Relaxed structures from a DFT study of an As dangling bond (backed by two Ga and one As) near the interface of Al2O3 on As-terminated GaAs(001)

They can include metastable forms and reference structures, such as a clean host or a free molecule. Learned potentials proposed many of the starting structures, and made any amorphous part.

A reaction's end (Al56As56FGa48H4O78, net moment 1 μB), relaxed in r2SCAN:
243
Lattice="11.3358 0 0 0 11.3358 0 -0.0883 -0.3394 31.3893" pbc="T T T"
As 10.183 4.057 0.197
As 3.645 3.526 0.304
As 1.267 6.672 0.275
As 7.507 7.347 0.317
As 0.854 0.409 0.387
H 11.315 5.16 0.378
As 6.662 0.59 0.545
As 10.287 10.058 0.594
As 4.869 10.229 0.713
Ga 8.512 5.429 1.56
Ga 5.429 2.534 1.741
Ga 11.295 2.498 1.722
Ga 2.753 5.31 1.696
Ga 0.051 8.114 1.801
Ga 5.879 8.262 1.877
Ga 2.772 11.038 1.885
Ga 8.459 11.066 2.021
As 7.054 3.961 3.002
As 4.253 6.792 3.064
As 1.373 3.908 3.203
As 9.874 6.755 3.179
As 4.128 1.166 3.308
As 9.905 1.203 3.276
As 1.449 9.518 3.26
As 7.15 9.601 3.441
Ga 5.666 5.37 4.496
Ga 8.426 2.627 4.595
Ga 11.285 5.327 4.598
Ga 2.878 8.112 4.634
Ga 0.007 11.02 4.617
Ga 2.758 2.58 4.711
Ga 8.551 8.128 4.733
Ga 5.617 11.062 4.674
As 7.063 1.157 6.032
As 4.259 3.994 6.016
As 1.41 6.724 6.019
As 7.047 6.726 6.044
As 1.38 1.096 6.077
As 9.865 3.962 6.056
As 4.224 9.595 6.056
As 9.952 9.61 6.067
Ga 5.642 2.558 7.448
Ga 8.486 11.038 7.442
Ga 11.279 2.51 7.464
Ga 8.46 5.348 7.491
Ga 2.825 5.352 7.471
Ga 0.024 8.169 7.45
Ga 5.652 8.183 7.456
Ga 2.808 11.01 7.484
As 4.242 1.119 8.86
As 9.884 1.098 8.895
As 1.389 3.919 8.866
As 7.05 3.932 8.9
As 4.23 6.784 8.885
As 9.906 6.777 8.858
As 1.403 9.575 8.89
As 7.075 9.606 8.86
Ga 2.813 2.51 10.293
Ga 8.463 2.512 10.313
Ga 11.299 5.339 10.278
Ga 5.648 5.373 10.3
Ga 2.814 8.179 10.324
Ga 8.489 8.181 10.284
Ga 5.669 11.045 10.28
Ga 11.299 10.976 10.289
As 1.394 1.055 11.67
As 7.086 1.087 11.746
As 4.231 3.961 11.696
As 9.846 3.968 11.709
As 1.386 6.727 11.71
As 7.088 6.763 11.723
As 4.244 9.633 11.685
As 9.87 9.579 11.73
Ga 11.253 2.465 13.007
Ga 5.685 2.583 13.099
Ga 11.26 8.101 13.108
Ga 5.684 8.237 13.073
Ga 2.833 11.025 13.134
Ga 2.801 5.328 13.157
Ga 8.448 5.35 13.236
Ga 8.489 10.994 13.208
As 1.358 3.783 14.428
As 9.951 1.103 14.534
As 4.257 1.206 14.478
As 4.291 6.829 14.491
As 1.381 9.509 14.45
As 7.035 9.556 14.613
As 7.034 3.906 14.674
As 9.904 6.744 14.663
Ga 11.225 5.048 15.898
Ga 2.829 8.193 15.91
Ga 0.112 10.987 15.898
Ga 5.658 11.15 15.899
Ga 2.794 2.509 15.986
Ga 5.485 5.324 16.016
Ga 8.53 2.441 16.072
Ga 8.534 8.237 16.122
As 1.913 6.081 16.999
As 3.704 10.208 17.148
As 9.582 10.155 17.143
As 1.851 0.621 17.392
As 3.695 4.361 17.431
As 7.035 1.037 17.537
As 10.131 3.59 17.488
As 7.05 6.688 17.5
H 5.937 2.123 17.706
H 1.429 6.316 18.414
Al 8.698 5.199 18.58
Al 10.035 9.827 19.41
Al 4.241 10.243 19.499
O 9.735 6.098 19.684
Al 6.392 7.375 19.724
O 10.899 8.313 19.953
O 5.062 8.711 20.015
O 5.311 0.269 20.092
O 8.184 4.318 20.139
O 8.403 10.111 20.113
O 2.236 7.476 20.232
O 2.571 10.294 20.168
Al 7.266 0.105 20.291
O 2.726 1.971 20.265
Al 1.476 0.553 20.405
O 5.473 3.229 20.416
Al 1.19 9.056 20.39
O 0.06 10.637 20.408
O 5.13 6.236 20.46
O 8.256 1.58 20.555
Al 4.441 1.774 20.577
O 0.256 1.945 20.602
O 0.352 4.615 20.614
Al 3.941 7.531 20.71
Al 7.242 3.047 20.801
O 2.84 4.667 20.805
Al 1.544 5.895 20.78
O 7.742 7.724 20.793
Al 1.531 3.251 20.933
Al 9.884 4.739 20.915
Al 9.592 7.404 20.912
Al 4.589 4.674 21.137
Al 9.982 1.64 21.28
Al 7.869 9.214 21.864
O 9.692 3.25 22.061
O 9.605 8.884 22.144
O 7.203 10.898 22.115
O 9.729 6.035 22.163
O 1.065 9.038 22.167
O 1.769 0.597 22.277
O 4.4 1.678 22.348
O 3.763 7.694 22.445
Al 10.934 10.103 22.386
O 10.143 0.383 22.494
O 1.324 6.352 22.502
O 7.008 2.881 22.578
O 1.475 3.426 22.88
O 4.835 4.489 22.857
O 4.138 10.22 22.937
Al 3.401 0.37 23.019
Al 2.069 7.895 23.02
O 6.677 8.504 23.168
Al 4.936 8.789 23.271
Al 5.456 2.582 23.448
Al 8.563 3.038 23.41
Al 1.335 1.78 23.559
Al 1.312 5.042 23.693
Al 7.503 0.198 23.751
Al 9.517 5.914 23.886
O 8.628 1.524 24.226
O 11.2 10.306 24.191
O 6.005 0.904 24.367
O 8.478 4.485 24.361
O 8.744 7.376 24.446
Al 10.038 0.385 24.528
O 2.735 1.124 24.488
O -0.044 1.779 24.6
Al 4.614 5.028 24.592
O 11.091 5.361 24.625
O 2.768 5.58 24.579
O 8.648 10.389 24.557
O 2.052 8.459 24.679
Al 6.737 7.641 24.822
O 4.922 8.217 24.941
O 5.053 3.314 24.972
O 6.281 5.911 25.023
Al 9.107 8.865 25.342
Al 0.768 9.495 25.409
Al 7.481 4.851 25.842
Al 3.481 8.978 25.811
O 4.232 10.577 25.93
Al 5.604 0.334 26.006
Al 2.843 0.529 26.171
O 7.569 8.484 26.27
O 10.712 8.728 26.301
Al -0.031 1.962 26.378
Al 10.816 5.134 26.447
Al 2.745 6.01 26.369
O 1.895 10.335 26.4
O 10.283 0.497 26.493
O 4.15 5.001 26.482
O 8.975 5.606 26.581
O 4.435 1.501 26.815
O 1.688 1.85 26.814
Al 4.783 3.37 26.754
O 6.969 -0.002 26.947
O 10.618 3.469 26.919
O 1.138 5.602 26.927
O 6.586 3.835 27.041
O 3.166 7.659 26.973
Al 7.705 8.383 27.999
Al 11.087 8.675 28.125
Al 10.289 0.298 28.267
O 3.716 3.123 28.431
Al 8.821 5.628 28.354
Al 1.744 2.369 28.547
O 7.421 6.709 28.506
O 10.546 5.528 28.599
O 9.384 8.611 28.647
Al 6.888 0.088 28.676
Al 4.409 1.352 28.713
O 11.139 1.778 28.707
O 1.02 7.6 28.669
O 0.171 10.337 28.665
O 8.573 3.956 28.845
Al 1.038 5.724 28.847
Al 2.939 7.684 28.771
O 5.074 -0.292 28.941
O 6.178 1.875 28.902
Al 6.851 3.516 28.866
Al 10.519 3.538 28.908
O 8.771 0.012 29.123
O 2.627 0.875 29.065
O 1.029 3.89 29.096
O 2.889 5.864 29.056
O 7.069 9.503 29.22
O 4.811 7.763 29.302
O 5.645 4.851 29.39
O 2.901 9.404 29.381
Al 3.895 4.464 29.639
Al 1.724 10.732 29.551
Al 6.083 6.552 29.741
Al 4.718 9.522 29.74
Al 8.736 9.742 30
F 7.153 3.105 30.835
H 6.823 2.2 31.026

A reaction's end (Al56As56FGa48H4O78, net moment 1 μB), relaxed in r2SCAN:
243
Lattice="11.3358 0 0 0 11.3358 0 -0.0883 -0.3394 31.3893" pbc="T T T"
As 10.171 4.065 0.187
As 3.54 3.566 0.288
As 1.248 6.705 0.281
As 7.494 7.367 0.324
As 0.842 0.428 0.38
H 11.306 5.155 0.398
As 10.291 10.049 0.563
As 4.814 10.183 0.74
As 6.512 0.619 0.894
Ga 8.473 5.407 1.498
Ga 11.268 2.518 1.724
Ga 5.345 2.726 1.687
Ga 2.698 5.338 1.716
Ga 0.03 8.101 1.831
Ga 5.864 8.228 1.896
Ga 2.734 11.064 1.906
Ga 8.528 10.972 2.063
As 7.034 3.991 2.999
As 4.224 6.789 3.084
As 1.342 3.915 3.222
As 9.829 6.741 3.169
As 4.119 1.219 3.285
As 9.889 1.207 3.282
As 1.42 9.532 3.271
As 7.118 9.586 3.467
Ga 5.646 5.377 4.514
Ga 8.389 2.627 4.592
Ga 11.251 5.34 4.602
Ga 2.851 8.123 4.643
Ga -0.012 11.029 4.638
Ga 2.736 2.586 4.721
Ga 8.539 8.116 4.747
Ga 5.583 11.091 4.672
As 7.039 1.162 6.039
As 4.238 3.998 6.026
As 1.385 6.729 6.024
As 1.361 1.105 6.089
As 9.835 3.964 6.053
As 7.025 6.729 6.059
As 4.203 9.608 6.054
As 9.93 9.613 6.076
Ga 8.467 11.042 7.449
Ga 11.256 2.52 7.468
Ga 5.622 2.566 7.458
Ga 8.44 5.348 7.499
Ga 2.804 5.361 7.476
Ga 0.006 8.174 7.458
Ga 5.632 8.195 7.46
Ga 2.79 11.017 7.492
As 4.226 1.124 8.867
As 9.865 1.103 8.898
As 1.369 3.926 8.869
As 7.032 3.936 8.909
As 4.212 6.793 8.887
As 9.89 6.78 8.862
As 1.388 9.58 8.895
As 7.056 9.613 8.865
Ga 2.795 2.518 10.297
Ga 8.448 2.517 10.32
Ga 11.284 5.345 10.285
Ga 5.632 5.382 10.303
Ga 2.799 8.185 10.33
Ga 8.473 8.185 10.287
Ga 11.283 10.982 10.293
Ga 5.654 11.051 10.287
As 1.38 1.06 11.672
As 4.217 3.968 11.696
As 9.833 3.973 11.713
As 1.374 6.731 11.713
As 7.074 6.768 11.725
As 4.232 9.638 11.69
As 9.858 9.583 11.73
As 7.073 1.091 11.751
Ga 11.242 2.47 13.01
Ga 5.673 2.59 13.101
Ga 11.249 8.107 13.111
Ga 5.674 8.243 13.078
Ga 2.822 11.032 13.137
Ga 2.792 5.334 13.161
Ga 8.435 5.355 13.238
Ga 8.479 10.996 13.211
As 1.351 3.786 14.428
As 9.944 1.105 14.534
As 4.247 1.212 14.479
As 4.283 6.833 14.494
As 1.373 9.514 14.451
As 7.027 9.559 14.616
As 7.024 3.91 14.675
As 9.894 6.748 14.662
Ga 11.218 5.052 15.895
Ga 2.823 8.199 15.912
Ga 0.105 10.99 15.9
Ga 5.652 11.156 15.897
Ga 2.785 2.513 15.991
Ga 5.478 5.328 16.021
Ga 8.523 2.444 16.069
Ga 8.529 8.239 16.126
As 1.903 6.09 16.997
As 3.703 10.212 17.148
As 9.579 10.155 17.146
As 1.847 0.622 17.395
As 3.684 4.368 17.433
As 7.032 1.04 17.532
As 10.132 3.586 17.48
As 7.055 6.682 17.502
H 5.934 2.127 17.703
H 1.413 6.328 18.409
Al 8.707 5.193 18.581
Al 10.045 9.818 19.41
Al 4.253 10.234 19.499
O 9.748 6.09 19.683
Al 6.405 7.364 19.728
O 10.912 8.305 19.948
O 5.072 8.7 20.01
O 5.324 0.259 20.092
O 8.196 4.311 20.135
O 8.411 10.101 20.11
O 2.249 7.465 20.231
O 2.582 10.285 20.163
Al 7.277 0.095 20.298
O 2.74 1.964 20.258
Al 1.489 0.546 20.401
O 5.484 3.223 20.411
Al 1.202 9.047 20.386
O 0.072 10.629 20.405
O 8.268 1.57 20.546
O 5.145 6.225 20.469
Al 4.454 1.767 20.575
O 0.27 1.939 20.598
O 0.366 4.609 20.612
Al 3.954 7.519 20.71
Al 7.254 3.038 20.793
O 2.854 4.66 20.806
Al 1.558 5.887 20.785
O 7.757 7.714 20.792
Al 1.545 3.244 20.931
Al 9.896 4.732 20.916
Al 9.607 7.394 20.913
Al 4.602 4.662 21.145
Al 9.995 1.634 21.274
Al 7.883 9.202 21.864
O 9.704 3.241 22.056
O 9.622 8.877 22.138
O 7.218 10.887 22.114
O 9.74 6.026 22.165
O 1.079 9.029 22.162
O 1.788 0.591 22.271
O 4.412 1.677 22.346
O 3.779 7.686 22.445
Al 10.949 10.098 22.378
O 10.153 0.376 22.485
O 1.34 6.346 22.505
O 7.022 2.871 22.567
O 1.491 3.422 22.877
O 4.841 4.462 22.866
O 4.154 10.213 22.926
Al 3.421 0.364 23.016
Al 2.085 7.89 23.017
O 6.692 8.493 23.164
Al 4.953 8.783 23.268
Al 5.474 2.585 23.445
Al 8.573 3.03 23.406
Al 1.355 1.775 23.551
Al 1.327 5.037 23.698
Al 7.518 0.187 23.75
Al 9.52 5.899 23.89
O 8.64 1.514 24.221
O 11.225 10.312 24.179
O 6.01 0.893 24.342
O 8.482 4.471 24.359
O 8.753 7.37 24.437
Al 10.055 0.381 24.516
O 2.753 1.121 24.484
O 8.67 10.377 24.548
O -0.026 1.774 24.587
Al 4.64 5.009 24.606
O 11.102 5.356 24.623
O 2.791 5.572 24.578
O 2.073 8.462 24.674
Al 6.756 7.624 24.82
O 4.943 8.215 24.939
O 5.139 3.312 24.991
O 6.294 5.901 25.026
Al 9.118 8.854 25.337
Al 0.788 9.499 25.397
Al 3.501 8.968 25.804
Al 7.479 4.813 25.859
O 4.233 10.575 25.919
Al 5.604 0.334 25.975
Al 2.855 0.53 26.17
O 7.586 8.467 26.271
O 10.731 8.725 26.281
Al -0.007 1.961 26.362
Al 10.824 5.136 26.447
Al 2.769 5.996 26.367
O 1.898 10.337 26.407
O 10.303 0.498 26.483
O 4.163 4.976 26.486
O 8.98 5.596 26.564
O 4.46 1.498 26.814
O 1.707 1.847 26.812
Al 4.879 3.377 26.791
O 6.983 -0.04 26.879
O 10.647 3.464 26.905
O 1.156 5.601 26.912
O 3.186 7.652 26.968
O 6.628 3.846 27.105
Al 7.722 8.357 27.999
Al 11.109 8.672 28.096
Al 10.31 0.308 28.253
Al 8.816 5.577 28.331
Al 1.781 2.377 28.542
O 3.731 3.106 28.451
O 7.445 6.694 28.528
Al 6.913 0.083 28.593
O 10.556 5.536 28.559
O 9.41 8.6 28.621
Al 4.441 1.341 28.705
O 11.162 1.774 28.71
O 1.033 7.601 28.655
O 0.173 10.334 28.665
O 8.634 3.909 28.835
Al 1.042 5.722 28.816
Al 2.944 7.685 28.763
O 6.211 1.828 28.894
Al 10.527 3.525 28.886
O 5.104 11.02 28.936
O 8.784 0.014 29.1
O 2.65 0.867 29.065
O 1.038 3.893 29.087
O 2.884 5.871 29.051
Al 6.906 3.462 29.153
O 7.113 9.508 29.218
O 4.819 7.773 29.302
O 5.616 4.874 29.398
O 2.902 9.404 29.39
Al 1.728 10.738 29.543
Al 3.893 4.476 29.627
Al 6.083 6.548 29.741
Al 4.711 9.52 29.742
Al 8.794 9.73 29.942
H 6.778 0.432 30.822
F 7.112 3.269 30.859

A reaction's end (Al56As56FGa48H4O78, net moment 1 μB), relaxed in r2SCAN:
243
Lattice="11.3358 0 0 0 11.3358 0 -0.0883 -0.3394 31.3893" pbc="T T T"
As 10.28 4.182 0.203
As 3.666 3.543 0.29
As 1.363 6.754 0.279
As 7.517 7.378 0.3
As 0.85 0.413 0.401
H 0.041 5.295 0.449
As 6.615 0.516 0.459
As 10.303 10.051 0.615
As 4.835 10.164 0.745
Ga 5.508 2.505 1.601
Ga 8.542 5.459 1.551
Ga 11.296 2.528 1.705
Ga 2.78 5.322 1.701
Ga 0.088 8.129 1.819
Ga 5.88 8.246 1.894
Ga 2.782 11.039 1.897
Ga 8.424 11.075 1.981
As 7.074 3.954 2.946
As 4.274 6.778 3.08
As 9.897 1.205 3.236
As 1.393 3.912 3.194
As 9.898 6.769 3.177
As 4.18 1.197 3.251
As 1.463 9.536 3.28
As 7.162 9.599 3.437
Ga 5.692 5.348 4.481
Ga 8.441 2.634 4.565
Ga 11.304 5.329 4.59
Ga 2.897 8.119 4.637
Ga 0.004 11.04 4.605
Ga 5.625 11.074 4.647
Ga 2.797 2.579 4.678
Ga 8.567 8.137 4.73
As 7.076 1.164 6.013
As 4.278 3.991 6.008
As 9.877 3.963 6.041
As 1.423 6.728 6.015
As 7.065 6.719 6.03
As 4.244 9.606 6.047
As 1.401 1.107 6.053
As 9.964 9.621 6.063
Ga 11.299 2.514 7.447
Ga 5.658 2.556 7.44
Ga 0.036 8.175 7.443
Ga 5.669 8.183 7.441
Ga 8.495 11.047 7.432
Ga 8.475 5.348 7.482
Ga 2.841 5.354 7.461
Ga 2.817 11.015 7.47
As 4.252 1.12 8.853
As 9.899 1.103 8.883
As 1.402 3.923 8.858
As 7.063 3.934 8.893
As 4.245 6.788 8.876
As 9.918 6.78 8.852
As 1.416 9.581 8.882
As 7.086 9.609 8.85
Ga 2.823 2.512 10.286
Ga 8.476 2.515 10.305
Ga -0.026 5.341 10.271
Ga 5.659 5.375 10.292
Ga 2.826 8.182 10.315
Ga 8.499 8.184 10.277
Ga -0.028 10.98 10.281
Ga 5.677 11.044 10.272
As 1.402 1.058 11.666
As 7.095 1.089 11.739
As 4.24 3.964 11.691
As 9.856 3.971 11.705
As 1.395 6.731 11.704
As 7.097 6.766 11.719
As 4.253 9.635 11.682
As 9.879 9.583 11.725
Ga 11.26 2.466 13.005
Ga 5.693 2.583 13.094
Ga 11.267 8.104 13.104
Ga 5.691 8.238 13.07
Ga 2.84 11.026 13.13
Ga 2.807 5.33 13.153
Ga 8.456 5.351 13.232
Ga 8.495 10.996 13.203
As 1.362 3.786 14.428
As 1.385 9.513 14.45
As 9.955 1.106 14.534
As 4.264 1.208 14.477
As 4.295 6.83 14.489
As 7.039 9.559 14.612
As 7.04 3.907 14.673
As 9.909 6.747 14.663
Ga 11.227 5.05 15.9
Ga 2.832 8.193 15.907
Ga 0.114 10.99 15.899
Ga 5.661 11.15 15.901
Ga 2.799 2.51 15.984
Ga 5.487 5.324 16.014
Ga 8.533 2.443 16.074
Ga 8.537 8.239 16.121
As 1.918 6.081 17.001
As 9.584 10.157 17.147
As 3.702 10.21 17.15
As 1.853 0.625 17.395
As 3.7 4.36 17.432
As 7.036 1.037 17.544
As 10.128 3.596 17.494
As 7.047 6.693 17.503
H 5.938 2.123 17.715
H 1.436 6.318 18.418
Al 8.688 5.201 18.584
Al 10.025 9.831 19.416
Al 4.228 10.245 19.501
O 9.723 6.1 19.692
Al 6.381 7.377 19.725
O 10.884 8.318 19.965
O 5.05 8.714 20.022
O 5.299 0.269 20.1
O 8.172 4.319 20.148
O 8.393 10.117 20.125
O 2.221 7.477 20.243
O 2.56 10.296 20.18
Al 7.254 0.111 20.291
O 2.716 1.97 20.286
Al 1.466 0.554 20.422
O 5.461 3.227 20.43
Al 1.177 9.058 20.4
O 0.048 10.64 20.423
O 5.116 6.238 20.46
O 8.244 1.583 20.569
Al 4.431 1.771 20.592
O 0.246 1.945 20.616
O 0.34 4.614 20.627
Al 3.929 7.533 20.714
Al 7.23 3.05 20.815
O 2.827 4.667 20.816
Al 1.531 5.896 20.79
O 7.729 7.729 20.799
Al 1.519 3.252 20.948
Al 9.871 4.741 20.921
Al 9.577 7.407 20.919
Al 4.578 4.678 21.141
Al 9.971 1.641 21.291
Al 7.854 9.22 21.868
O 9.68 3.252 22.071
O 7.187 10.905 22.126
O 9.717 6.039 22.17
O 9.589 8.886 22.158
O 1.052 9.039 22.177
O 1.756 0.599 22.299
O 4.396 1.666 22.365
O 3.751 7.694 22.45
Al 10.92 10.103 22.394
O 10.131 0.385 22.509
O 1.307 6.352 22.512
O 6.993 2.876 22.596
O 1.461 3.425 22.897
O 4.83 4.503 22.859
Al 3.386 0.369 23.04
Al 2.057 7.894 23.027
O 4.118 10.219 22.971
O 6.664 8.506 23.175
Al 4.921 8.787 23.281
Al 8.553 3.04 23.418
Al 5.44 2.576 23.464
Al 1.327 1.781 23.582
Al 1.292 5.043 23.706
Al 7.49 0.205 23.761
Al 9.508 5.916 23.89
O 8.62 1.529 24.239
O 11.181 10.303 24.204
O 6.008 0.908 24.417
O 8.465 4.49 24.363
Al 10.026 0.385 24.536
O 2.726 1.123 24.513
O 8.734 7.37 24.464
O -0.055 1.775 24.622
Al 4.585 5.035 24.59
O 11.07 5.352 24.641
O 2.747 5.585 24.589
O 8.631 10.398 24.575
O 2.039 8.455 24.685
Al 6.719 7.646 24.828
O 4.962 3.304 24.964
O 6.263 5.913 25.022
O 4.907 8.217 24.951
Al 9.098 8.869 25.345
Al 0.76 9.491 25.415
Al 7.467 4.861 25.832
Al 3.469 8.99 25.824
O 4.248 10.577 25.973
Al 5.622 0.339 26.069
Al 2.849 0.527 26.197
O 7.551 8.503 26.265
O 10.699 8.731 26.308
Al -0.049 1.96 26.398
Al 2.725 6.018 26.382
O 1.901 10.328 26.394
O 10.268 0.494 26.521
O 4.138 5.017 26.488
Al 10.79 5.119 26.468
O 8.946 5.583 26.611
Al 4.717 3.365 26.74
O 1.669 1.84 26.84
O 4.434 1.502 26.857
O 1.115 5.594 26.931
O 10.59 3.457 26.955
O 6.551 3.81 26.988
O 3.144 7.667 26.978
O 6.966 0.055 27.064
Al 7.687 8.397 27.993
Al 11.073 8.673 28.133
Al 10.296 0.284 28.29
O 3.7 3.14 28.427
Al 8.793 5.627 28.389
O 7.396 6.721 28.495
Al 1.727 2.369 28.569
O 10.523 5.516 28.616
O 9.367 8.611 28.65
O 0.999 7.592 28.667
O 0.172 10.332 28.668
Al 6.837 0.085 28.803
Al 4.395 1.382 28.775
O 11.114 1.776 28.757
Al 6.801 3.538 28.762
Al 1.027 5.725 28.847
Al 2.92 7.686 28.776
O 8.497 3.971 28.93
O 5.033 -0.278 28.993
O 6.165 1.925 29.034
Al 10.519 3.546 28.973
O 2.881 5.863 29.03
O 2.611 0.888 29.096
O 1.027 3.896 29.105
O 8.797 0.004 29.23
O 7.059 9.502 29.223
O 4.79 7.765 29.306
O 5.652 4.846 29.399
O 2.872 9.405 29.38
Al 3.885 4.476 29.638
Al 1.71 10.739 29.579
Al 6.072 6.565 29.744
Al 4.668 9.519 29.774
Al 8.705 9.654 30.066
H 8.778 1.052 30.326
F 8.642 1.755 30.982

A reaction's end (Al56As56FGa48H4O78, net moment 1 μB), relaxed in r2SCAN:
243
Lattice="11.3358 0 0 0 11.3358 0 -0.0883 -0.3394 31.3893" pbc="T T T"
As 9.854 3.704 0.14
As 3.547 3.577 0.284
As 1.074 6.566 0.302
As 0.819 0.36 0.373
As 7.473 7.291 0.379
As 10.206 10.039 0.537
H 0.017 5.537 0.62
As 4.793 10.133 0.742
As 6.353 0.573 1.278
Ga 8.427 5.345 1.562
Ga 11.211 2.41 1.728
Ga 2.648 5.3 1.737
Ga 5.232 2.699 1.797
Ga 11.274 8.116 1.811
Ga 5.803 8.174 1.912
Ga 2.687 10.963 1.895
Ga 8.469 10.916 2.136
As 6.979 3.93 3.062
As 4.171 6.732 3.108
As 1.278 3.847 3.201
As 9.804 6.686 3.177
As 4.014 1.135 3.337
As 9.859 1.132 3.338
As 1.361 9.469 3.287
As 7.075 9.481 3.516
Ga 8.354 2.556 4.631
Ga 5.576 5.32 4.554
Ga 11.214 5.276 4.609
Ga 2.794 8.064 4.661
Ga 5.542 11.015 4.688
Ga 11.277 10.951 4.676
Ga 2.629 2.519 4.751
Ga 8.481 8.008 4.779
As 4.164 3.925 6.042
As 1.336 6.665 6.044
As 1.294 1.034 6.139
As 6.989 1.095 6.059
As 9.794 3.913 6.076
As 6.964 6.652 6.106
As 4.148 9.549 6.077
As 9.874 9.529 6.096
Ga 5.568 2.505 7.471
Ga 11.2 2.467 7.502
Ga 2.755 5.302 7.499
Ga 8.396 5.285 7.532
Ga 5.58 8.143 7.486
Ga 11.295 8.111 7.481
Ga 2.748 10.959 7.523
Ga 8.42 10.975 7.465
As 9.812 1.044 8.921
As 4.182 1.07 8.893
As 1.323 3.873 8.896
As 6.982 3.873 8.929
As 4.165 6.737 8.909
As 9.844 6.725 8.89
As 1.341 9.522 8.917
As 7.01 9.559 8.89
Ga 2.757 2.471 10.319
Ga 8.402 2.464 10.341
Ga 5.593 5.334 10.32
Ga 11.243 5.298 10.309
Ga 8.434 8.139 10.311
Ga 11.243 10.934 10.312
Ga 5.616 11.005 10.31
Ga 2.759 8.137 10.35
As 1.342 1.015 11.693
As 4.179 3.926 11.717
As 9.79 3.927 11.73
As 1.335 6.688 11.736
As 7.035 6.723 11.746
As 4.192 9.593 11.708
As 7.033 1.047 11.777
As 9.82 9.541 11.753
Ga 11.209 2.436 13.024
Ga 5.641 2.557 13.119
Ga 11.219 8.071 13.131
Ga 5.64 8.207 13.095
Ga 2.759 5.298 13.18
Ga 2.791 10.993 13.156
Ga 8.449 10.964 13.231
Ga 8.404 5.319 13.255
As 1.318 3.753 14.445
As 4.218 1.179 14.494
As 4.249 6.801 14.513
As 1.343 9.479 14.475
As 9.914 1.079 14.551
As 6.998 9.527 14.63
As 6.995 3.88 14.694
As 9.867 6.713 14.678
Ga 11.195 5.024 15.915
Ga 2.796 8.17 15.937
Ga 0.077 10.966 15.913
Ga 5.63 11.129 15.911
Ga 2.762 2.486 16
Ga 5.453 5.303 16.036
Ga 8.501 2.424 16.086
Ga 8.507 8.214 16.131
As 1.883 6.055 17.022
As 9.546 10.138 17.15
As 3.68 10.193 17.163
As 1.823 0.602 17.405
As 3.665 4.334 17.446
As 7.016 1.018 17.545
As 10.098 3.575 17.506
As 7.029 6.683 17.505
H 5.918 2.105 17.72
H 1.389 6.279 18.439
Al 8.694 5.22 18.583
Al 10.054 9.852 19.411
Al 4.265 10.274 19.503
O 9.749 6.129 19.665
Al 6.416 7.409 19.726
O 10.928 8.34 19.946
O 5.095 8.749 20.02
O 5.33 0.301 20.095
O 8.428 10.149 20.125
O 2.754 2.009 20.238
O 8.197 4.361 20.153
O 2.268 7.516 20.212
O 2.599 10.328 20.171
Al 7.286 0.139 20.299
Al 1.503 0.587 20.382
O 5.5 3.267 20.411
Al 1.22 9.089 20.379
O 0.084 10.666 20.396
O 5.153 6.275 20.452
O 8.274 1.618 20.556
Al 4.466 1.814 20.563
O 0.284 1.981 20.591
O 0.378 4.652 20.591
Al 3.967 7.57 20.708
Al 7.263 3.085 20.812
O 2.868 4.709 20.778
Al 1.571 5.936 20.753
O 7.769 7.761 20.789
Al 1.562 3.292 20.903
Al 9.911 4.773 20.9
Al 9.617 7.435 20.899
Al 4.614 4.715 21.126
Al 10.01 1.676 21.272
Al 7.899 9.252 21.866
O 9.722 3.288 22.049
O 9.768 6.072 22.148
O 9.636 8.914 22.137
O 7.232 10.937 22.126
O 1.098 9.069 22.154
O 1.811 0.635 22.253
O 4.428 1.72 22.334
O 3.788 7.73 22.443
Al 10.967 10.13 22.372
O 10.175 0.413 22.48
O 1.352 6.389 22.479
O 7.034 2.932 22.589
O 1.534 3.475 22.843
O 4.866 4.55 22.843
O 4.18 10.257 22.927
Al 3.438 0.402 23
Al 2.093 7.927 23.019
O 6.706 8.537 23.169
Al 4.962 8.822 23.27
Al 5.475 2.621 23.445
Al 8.6 3.083 23.405
Al 1.398 1.832 23.519
Al 1.346 5.079 23.666
Al 7.543 0.244 23.76
Al 9.565 5.962 23.87
O 8.677 1.568 24.217
O 11.248 10.341 24.17
O 6.043 0.97 24.362
O 8.525 4.536 24.353
Al 10.101 0.432 24.49
O 2.776 1.158 24.469
O 0.002 1.875 24.527
O 8.796 7.413 24.452
Al 4.625 5.081 24.575
O 11.133 5.388 24.615
O 2.784 5.63 24.569
O 8.689 10.433 24.562
O 2.07 8.483 24.68
Al 6.756 7.69 24.824
O 4.981 3.349 24.945
O 4.941 8.258 24.942
O 6.309 5.955 25.009
Al 9.141 8.908 25.353
Al 0.795 9.537 25.411
Al 7.528 4.92 25.818
Al 3.499 9.041 25.818
O 4.295 10.627 25.93
Al 5.642 0.412 26.008
Al 2.901 0.574 26.157
Al 0.054 2.034 26.299
O 7.599 8.512 26.267
O 10.743 8.777 26.316
O 10.448 0.53 26.392
Al 10.855 5.155 26.435
Al 2.752 6.073 26.357
O 1.967 10.369 26.363
O 4.161 5.066 26.48
O 9.027 5.627 26.605
Al 4.746 3.415 26.722
O 4.47 1.555 26.832
O 1.754 1.906 26.789
O 10.663 3.492 26.92
O 1.155 5.649 26.946
O 6.992 0.176 26.972
O 6.583 3.876 26.954
O 3.189 7.708 26.977
Al 7.757 8.338 27.993
Al 10.463 0.286 28.145
Al 11.103 8.681 28.163
O 3.75 3.173 28.43
Al 8.87 5.633 28.386
Al 1.774 2.381 28.544
O 7.445 6.668 28.5
O 0.298 10.333 28.624
Al 6.986 0.263 28.709
Al 4.467 1.415 28.748
O 11.23 1.781 28.689
Al 6.839 3.608 28.717
O 10.578 5.5 28.667
O 1.058 7.627 28.712
O 9.402 8.583 28.677
O 8.916 -0.085 28.76
Al 3.006 7.725 28.781
Al 10.585 3.532 28.925
O 8.545 3.974 28.876
Al 1.07 5.755 28.891
O 5.178 -0.191 29.006
O 6.232 2.007 29.013
O 2.683 0.908 29.067
O 1.079 3.905 29.116
O 2.916 5.908 29.098
O 6.997 9.382 29.167
O 4.855 7.745 29.316
O 5.677 4.852 29.411
O 3.039 9.444 29.367
Al 1.829 10.731 29.539
Al 3.914 4.503 29.644
Al 4.952 9.535 29.685
Al 6.127 6.557 29.755
Al 8.633 9.916 29.928
F 7.47 -0.028 30.501
H 8.688 2.302 31.366
